Relaxed structures from a DFT study of the aqueous cleavage of the Si-B bond of SiH2(OH)-BH3⁻ (a cluster model of boron-doped silicon) by HF; 3 further explicit waters

They can include metastable forms and fragments. Learned potentials proposed many of the starting structures.

The reactants' complex (1 B, 1 F, 13 H, 4 O and 1 Si atoms, charge -1, singlet), relaxed in B3LYP-D4 in a continuum of water:
20
pbc="F F F"
O -1.662 0.173 -0.017
Si -1.325 -0.782 -1.421
B 0.445 -1.691 -1.418
F -1.228 2.517 0.008
O 1.845 -0.113 1.157
O 1.404 2.591 0.768
O -0.57 -0.676 2.267
H -1.432 1.49 -0.01
H -1.568 0.237 -2.494
H -2.523 -1.685 -1.526
H 0.525 -2.358 -2.456
H 0.535 -2.427 -0.431
H 1.348 -0.844 -1.412
H 1.924 2.96 0.038
H 1.671 -0.525 0.286
H 1.738 0.856 0.995
H -1.315 -0.192 0.847
H 0.472 2.632 0.462
H 0.363 -0.528 1.958
H -0.647 -1.633 2.398

The products' complex (1 B, 1 F, 13 H, 4 O and 1 Si atoms, charge -1, singlet), relaxed in B3LYP-D4 in a continuum of water:
20
pbc="F F F"
O 2.473 -0.214 0.446
Si 2.523 -0.323 -1.166
B -1.526 1.699 -0.711
F 1.441 -1.44 -1.682
O -0.842 -1.628 2.107
O 0.451 0.772 1.773
O -1.271 -1.591 -0.605
H -1.474 -0.632 -0.677
H 2.147 0.923 -1.86
H 3.845 -0.844 -1.557
H -2.335 0.856 -0.294
H -2.111 2.49 -1.462
H -0.605 1.141 -1.318
H -1.068 2.331 0.256
H -0.062 -0.048 1.982
H -0.396 -1.679 -1.02
H 1.691 0.203 0.935
H -0.129 1.28 1.166
H -1.049 -1.704 1.141
H -1.705 -1.593 2.547

An intermediate (1 B, 1 F, 13 H, 4 O and 1 Si atoms, charge -1, singlet), relaxed in B3LYP-D4 in a continuum of water:
20
pbc="F F F"
O 0.865 -0.885 1.9
Si 1.695 -0.628 0.519
B 1.144 -1.391 -1.52
F -1.297 0.287 2.272
O -1.124 1.679 -1.402
O -0.659 2.665 1.239
O -2.332 -0.367 -0.023
H -0.021 -0.402 2.072
H 1.795 0.81 0.215
H 2.956 -1.368 0.671
H 0.353 -0.804 -2.225
H 2.205 -0.777 -1.445
H 1.319 -2.578 -1.692
H 0.53 -1.341 -0.387
H -0.326 1.304 -1.804
H -1.57 0.904 -0.977
H -0.896 1.814 1.684
H -0.747 2.449 0.288
H -1.967 -0.159 0.883
H -1.926 -1.212 -0.269
